Relaxed surfaces of GeP2 (Pbam)

Miller indices refer to the conventional cell with roughly a = 15.2 Å, b = 10.3 Å, c = 3.5 Å. A slab's termination, or an adsorbate's site, needn't be the most stable one. Unless it was free, the lattice is the bulk crystal's, which may come from another functional.

A (100) slab (8 Ge and 16 P atoms), relaxed in r2SCAN:
24
Lattice="3.5048 0 0 0 10.3743 0 0 0 27.1045" pbc="T T F"
P 1.752 2.717 6.969
P 0 3.864 7.843
P 0 9.848 7.752
Ge 1.752 0.84 8.384
P 1.752 6.845 9.069
Ge 0 8.3 9.507
Ge 0 3.092 10.13
P 1.752 1.64 10.576
Ge 1.752 6.039 11.259
P 0 9.075 11.793
P 0 4.66 11.868
P 1.752 7.926 12.671
P 1.752 2.448 14.434
P 0 5.714 15.237
P 0 1.299 15.312
Ge 1.752 4.335 15.845
P 1.752 8.735 16.528
Ge 0 7.283 16.975
Ge 0 2.074 17.598
P 1.752 3.529 18.036
Ge 1.752 9.535 18.72
P 0 6.51 19.261
P 0 0.526 19.353
P 1.752 7.657 20.135
